Relaxed structures from a DFT study of the reaction Cl* + H* → HCl(g) (recombinative desorption) at the two atoms of one dimer (Ge-Cl and Si-H) on otherwise H-covered Ge(001)-2×1

They can include metastable forms and reference structures, such as a clean host or a free molecule. Learned potentials proposed many of the starting structures, and made any amorphous part.

A slab (ClGe111H47Si), relaxed in r2SCAN+rVV10 with the first 64 atoms held:
160
Lattice="16.001 0 0 0 16.001 0 0 0 25" pbc="T T F"
H 2 0.829 6
H 6 0.829 6
H 10.001 0.829 6
H 14.001 0.829 6
H 2 3.171 6
H 6 3.171 6
H 10.001 3.171 6
H 14.001 3.171 6
H 2 4.829 6
H 6 4.829 6
H 10.001 4.829 6
H 14.001 4.829 6
H 2 7.171 6
H 6 7.171 6
H 10.001 7.171 6
H 14.001 7.171 6
H 2 8.83 6
H 6 8.83 6
H 10.001 8.83 6
H 14.001 8.83 6
H 2 11.172 6
H 6 11.172 6
H 10.001 11.172 6
H 14.001 11.172 6
H 2 12.83 6
H 6 12.83 6
H 10.001 12.83 6
H 14.001 12.83 6
H 2 15.172 6
H 6 15.172 6
H 10.001 15.172 6
H 14.001 15.172 6
Ge 2 2 7
Ge 6 2 7
Ge 10.001 2 7
Ge 14.001 2 7
Ge 2 6 7
Ge 6 6 7
Ge 10.001 6 7
Ge 14.001 6 7
Ge 2 10.001 7
Ge 6 10.001 7
Ge 10.001 10.001 7
Ge 14.001 10.001 7
Ge 2 14.001 7
Ge 6 14.001 7
Ge 10.001 14.001 7
Ge 14.001 14.001 7
Ge 0 2 8.414
Ge 4 2 8.414
Ge 8.001 2 8.414
Ge 12.001 2 8.414
Ge 0 6 8.414
Ge 4 6 8.414
Ge 8.001 6 8.414
Ge 12.001 6 8.414
Ge 0 10.001 8.414
Ge 4 10.001 8.414
Ge 8.001 10.001 8.414
Ge 12.001 10.001 8.414
Ge 0 14.001 8.414
Ge 4 14.001 8.414
Ge 8.001 14.001 8.414
Ge 12.001 14.001 8.414
Ge 4.032 0 9.823
Ge 7.97 0 9.824
Ge 12.032 0 9.823
Ge 15.97 0 9.823
Ge 4.03 4 9.821
Ge 7.969 4.001 9.823
Ge 12.034 4 9.822
Ge 15.969 4.001 9.823
Ge 4.029 8 9.822
Ge 7.966 8.001 9.82
Ge 12.034 8 9.822
Ge 15.97 8.001 9.821
Ge 4.03 12.001 9.821
Ge 7.969 12 9.823
Ge 12.034 12.001 9.822
Ge 15.97 12.001 9.823
Ge 2 0 11.149
Ge 2 4 11.15
Ge 10.003 3.998 11.148
Ge 9.999 8.001 11.143
Ge 2 12.001 11.15
Ge 10.003 12.003 11.148
Ge 10.002 0 11.152
Ge 1.999 8 11.15
Ge 6.001 0 11.322
Ge 14 0 11.322
Ge 5.998 3.998 11.318
Ge 14.001 4.001 11.321
Ge 5.998 8.001 11.318
Ge 14.003 8 11.32
Ge 5.998 12.003 11.319
Ge 14.001 12 11.321
Ge 2 2 12.512
Ge 10.002 2.001 12.515
Ge 1.999 6 12.513
Ge 10.003 6.002 12.508
Ge 2 10.001 12.513
Ge 10.003 9.998 12.508
Ge 2 14.001 12.512
Ge 10.002 14 12.515
Ge 6 2 12.785
Ge 14.001 2.001 12.784
Ge 5.99 5.999 12.778
Ge 14.001 6.001 12.783
Ge 5.99 10.002 12.778
Ge 14.002 10 12.783
Ge 6 14.001 12.785
Ge 14.001 14 12.784
Ge 0.119 2.001 14.072
Ge 3.881 2 14.073
Ge 8.119 2.002 14.075
Ge 11.884 2.007 14.076
Ge 0.118 6.001 14.073
Ge 3.879 6.001 14.076
Ge 8.109 5.978 14.06
Ge 11.884 6.021 14.075
Ge 0.118 10 14.073
Ge 3.879 10 14.076
Ge 8.109 10.024 14.06
Ge 11.884 9.98 14.075
Ge 0.119 14.001 14.072
Ge 3.881 14 14.073
Ge 8.119 14 14.075
Ge 11.884 13.994 14.075
Ge 0.752 0 15.333
Ge 3.248 0 15.334
Ge 8.754 0 15.334
Ge 11.25 0 15.335
Ge 0.752 4 15.333
Ge 3.248 4 15.335
Ge 8.755 3.999 15.342
Ge 11.25 4.014 15.335
Ge 0.755 8 15.334
Ge 3.25 8.001 15.34
Ge 8.81 8.001 15.257
Si 11.271 8.001 15.291
Ge 0.752 12.001 15.333
Ge 3.248 12.001 15.336
Ge 8.755 12.003 15.342
Ge 11.249 11.988 15.335
H 11.735 8.001 16.708
H 0.216 -0.001 16.774
H 3.784 0.001 16.775
H 8.219 0 16.776
H 11.784 0 16.777
H 0.215 3.999 16.775
H 3.783 4.001 16.777
H 8.213 4.007 16.779
H 11.786 4.015 16.777
H 0.214 8 16.774
H 3.786 8.001 16.779
H 0.215 12 16.775
H 3.784 12.001 16.777
H 8.212 11.993 16.778
H 11.786 11.988 16.777
Cl 8.072 8 17.323

A slab (Ge111H46Si), relaxed in r2SCAN+rVV10 with the first 64 atoms held:
158
Lattice="16.001 0 0 0 16.001 0 0 0 25" pbc="T T F"
H 2 0.829 6
H 6 0.829 6
H 10.001 0.829 6
H 14.001 0.829 6
H 2 3.171 6
H 6 3.171 6
H 10.001 3.171 6
H 14.001 3.171 6
H 2 4.829 6
H 6 4.829 6
H 10.001 4.829 6
H 14.001 4.829 6
H 2 7.171 6
H 6 7.171 6
H 10.001 7.171 6
H 14.001 7.171 6
H 2 8.83 6
H 6 8.83 6
H 10.001 8.83 6
H 14.001 8.83 6
H 2 11.172 6
H 6 11.172 6
H 10.001 11.172 6
H 14.001 11.172 6
H 2 12.83 6
H 6 12.83 6
H 10.001 12.83 6
H 14.001 12.83 6
H 2 15.172 6
H 6 15.172 6
H 10.001 15.172 6
H 14.001 15.172 6
Ge 2 2 7
Ge 6 2 7
Ge 10.001 2 7
Ge 14.001 2 7
Ge 2 6 7
Ge 6 6 7
Ge 10.001 6 7
Ge 14.001 6 7
Ge 2 10.001 7
Ge 6 10.001 7
Ge 10.001 10.001 7
Ge 14.001 10.001 7
Ge 2 14.001 7
Ge 6 14.001 7
Ge 10.001 14.001 7
Ge 14.001 14.001 7
Ge 0 2 8.414
Ge 4 2 8.414
Ge 8.001 2 8.414
Ge 12.001 2 8.414
Ge 0 6 8.414
Ge 4 6 8.414
Ge 8.001 6 8.414
Ge 12.001 6 8.414
Ge 0 10.001 8.414
Ge 4 10.001 8.414
Ge 8.001 10.001 8.414
Ge 12.001 10.001 8.414
Ge 0 14.001 8.414
Ge 4 14.001 8.414
Ge 8.001 14.001 8.414
Ge 12.001 14.001 8.414
Ge 4.034 0 9.824
Ge 7.973 0 9.823
Ge 12.035 0 9.821
Ge 15.972 0 9.821
Ge 4.028 4 9.822
Ge 7.964 3.998 9.817
Ge 12.033 4 9.822
Ge 15.963 4.002 9.826
Ge 4.032 8 9.823
Ge 7.977 8.001 9.824
Ge 12.039 8 9.825
Ge 15.968 8.001 9.823
Ge 4.027 12.001 9.822
Ge 7.964 12.003 9.817
Ge 12.033 12 9.822
Ge 15.963 11.999 9.826
Ge 2.002 0 11.149
Ge 10.005 0 11.149
Ge 1.997 4 11.149
Ge 9.993 3.99 11.137
Ge 2 8.001 11.149
Ge 1.997 12 11.149
Ge 9.993 12.011 11.137
Ge 10.007 8 11.157
Ge 6.004 0 11.322
Ge 14.005 0 11.318
Ge 5.998 3.995 11.318
Ge 13.995 4.009 11.331
Ge 6.007 8 11.317
Ge 14.007 8 11.329
Ge 5.998 12.006 11.318
Ge 13.996 11.992 11.331
Ge 2.002 2 12.512
Ge 10.008 1.999 12.509
Ge 1.999 6 12.512
Ge 10.034 5.988 12.51
Ge 1.999 10.001 12.512
Ge 10.034 10.012 12.511
Ge 2.002 14.001 12.512
Ge 10.008 14.002 12.509
Ge 6.004 2 12.787
Ge 14.004 2 12.779
Ge 5.993 6 12.777
Ge 13.988 6.009 12.804
Ge 5.993 10.001 12.777
Ge 13.988 9.992 12.804
Ge 6.004 14.001 12.787
Ge 14.004 14.001 12.779
Ge 0.12 2.001 14.071
Ge 3.883 2 14.072
Ge 8.128 1.997 14.07
Ge 11.89 2.008 14.069
Ge 8.107 5.947 14.079
Ge 0.118 6.003 14.072
Ge 3.88 5.999 14.073
Ge 11.877 6.09 14.122
Ge 11.877 9.911 14.123
Ge 0.118 9.998 14.072
Ge 3.88 10.002 14.073
Ge 8.106 10.055 14.08
Ge 0.12 14 14.071
Ge 3.883 14.001 14.072
Ge 8.128 14.005 14.07
Ge 11.89 13.992 14.069
Ge 9.117 8.001 14.912
Ge 0.753 0 15.331
Ge 3.248 0 15.333
Ge 8.765 0 15.332
Ge 11.26 0 15.328
Ge 0.753 4.002 15.332
Ge 3.247 3.999 15.334
Ge 8.801 3.974 15.346
Ge 11.293 4.026 15.327
Ge 0.756 8.001 15.335
Ge 3.251 8.001 15.334
Ge 0.753 11.999 15.332
Ge 3.247 12.003 15.334
Ge 8.801 12.028 15.346
Ge 11.293 11.975 15.327
Si 11.403 8.001 15.569
H 0.219 -0.001 16.774
H 3.785 0.001 16.775
H 8.227 0 16.773
H 11.793 0.001 16.771
H 0.22 3.999 16.775
H 3.785 4.001 16.775
H 8.238 3.997 16.776
H 11.797 3.989 16.78
H 0.225 8 16.778
H 3.792 8.001 16.774
H 0.22 12.001 16.775
H 3.785 12.001 16.775
H 8.237 12.004 16.777
H 11.798 12.014 16.78

A slab (Ge111H46Si), relaxed in r2SCAN+rVV10 with the first 64 atoms held:
158
Lattice="16.001 0 0 0 16.001 0 0 0 25" pbc="T T F"
H 2 0.829 6
H 6 0.829 6
H 10.001 0.829 6
H 14.001 0.829 6
H 2 3.171 6
H 6 3.171 6
H 10.001 3.171 6
H 14.001 3.171 6
H 2 4.829 6
H 6 4.829 6
H 10.001 4.829 6
H 14.001 4.829 6
H 2 7.171 6
H 6 7.171 6
H 10.001 7.171 6
H 14.001 7.171 6
H 2 8.83 6
H 6 8.83 6
H 10.001 8.83 6
H 14.001 8.83 6
H 2 11.172 6
H 6 11.172 6
H 10.001 11.172 6
H 14.001 11.172 6
H 2 12.83 6
H 6 12.83 6
H 10.001 12.83 6
H 14.001 12.83 6
H 2 15.172 6
H 6 15.172 6
H 10.001 15.172 6
H 14.001 15.172 6
Ge 2 2 7
Ge 6 2 7
Ge 10.001 2 7
Ge 14.001 2 7
Ge 2 6 7
Ge 6 6 7
Ge 10.001 6 7
Ge 14.001 6 7
Ge 2 10.001 7
Ge 6 10.001 7
Ge 10.001 10.001 7
Ge 14.001 10.001 7
Ge 2 14.001 7
Ge 6 14.001 7
Ge 10.001 14.001 7
Ge 14.001 14.001 7
Ge 0 2 8.414
Ge 4 2 8.414
Ge 8.001 2 8.414
Ge 12.001 2 8.414
Ge 0 6 8.414
Ge 4 6 8.414
Ge 8.001 6 8.414
Ge 12.001 6 8.414
Ge 0 10.001 8.414
Ge 4 10.001 8.414
Ge 8.001 10.001 8.414
Ge 12.001 10.001 8.414
Ge 0 14.001 8.414
Ge 4 14.001 8.414
Ge 8.001 14.001 8.414
Ge 12.001 14.001 8.414
Ge 4.029 0 9.821
Ge 7.967 0 9.823
Ge 12.029 0 9.823
Ge 15.967 0 9.824
Ge 4.038 4.002 9.825
Ge 7.97 4.003 9.825
Ge 12.038 3.999 9.818
Ge 15.973 4.001 9.822
Ge 4.032 8 9.823
Ge 7.956 8.001 9.822
Ge 12.026 8 9.822
Ge 15.971 8.001 9.821
Ge 4.038 11.999 9.826
Ge 7.97 11.999 9.825
Ge 12.038 12.002 9.818
Ge 15.973 12.001 9.822
Ge 1.999 0 11.149
Ge 9.998 0 11.15
Ge 2.003 4 11.148
Ge 10.011 3.996 11.144
Ge 2 8.001 11.148
Ge 9.989 8.001 11.145
Ge 2.003 12.001 11.148
Ge 10.011 12.006 11.144
Ge 5.996 0 11.317
Ge 13.997 0 11.322
Ge 6.005 4.01 11.332
Ge 14.003 3.996 11.318
Ge 5.992 8.001 11.33
Ge 13.997 8.001 11.312
Ge 6.005 11.991 11.332
Ge 14.002 12.005 11.318
Ge 1.999 2 12.511
Ge 9.996 2 12.511
Ge 1.999 6 12.511
Ge 9.959 6.002 12.513
Ge 1.999 10.001 12.511
Ge 9.958 10 12.512
Ge 1.999 14.001 12.511
Ge 9.996 14.001 12.511
Ge 5.998 2 12.779
Ge 13.998 2.001 12.786
Ge 6.014 6.009 12.805
Ge 14.006 6.004 12.772
Ge 6.014 9.993 12.805
Ge 14.006 9.997 12.772
Ge 5.998 14.002 12.779
Ge 13.998 14 12.786
Ge 0.117 2 14.071
Ge 3.881 2.001 14.071
Ge 8.111 2.005 14.069
Ge 11.876 2.005 14.072
Ge 0.117 6 14.072
Ge 3.881 6.003 14.071
Ge 11.896 5.99 14.086
Ge 8.121 6.09 14.127
Ge 8.122 9.911 14.127
Ge 0.117 10.001 14.072
Ge 3.881 9.998 14.071
Ge 11.895 10.01 14.084
Ge 0.117 14.001 14.071
Ge 3.881 14 14.071
Ge 8.111 13.996 14.069
Ge 11.876 13.995 14.072
Si 10.892 8 14.87
Ge 0.752 0 15.332
Ge 3.247 0 15.331
Ge 8.743 0 15.328
Ge 11.24 0 15.333
Ge 0.751 3.999 15.332
Ge 3.246 4.003 15.331
Ge 8.706 4.025 15.318
Ge 11.199 3.997 15.337
Ge 0.747 8.001 15.333
Ge 3.241 8 15.334
Ge 0.751 12.002 15.332
Ge 3.246 11.998 15.331
Ge 8.707 11.976 15.318
Ge 11.199 12.004 15.337
Ge 8.615 8 15.693
H 0.215 -0.001 16.774
H 3.781 0.001 16.774
H 8.211 -0.001 16.771
H 11.774 0 16.776
H 0.213 4 16.773
H 3.779 4.001 16.774
H 8.208 3.987 16.773
H 11.763 4.023 16.768
H 0.206 8 16.773
H 3.772 8.001 16.777
H 0.213 12 16.773
H 3.779 12.001 16.774
H 8.209 12.012 16.773
H 11.764 11.978 16.767
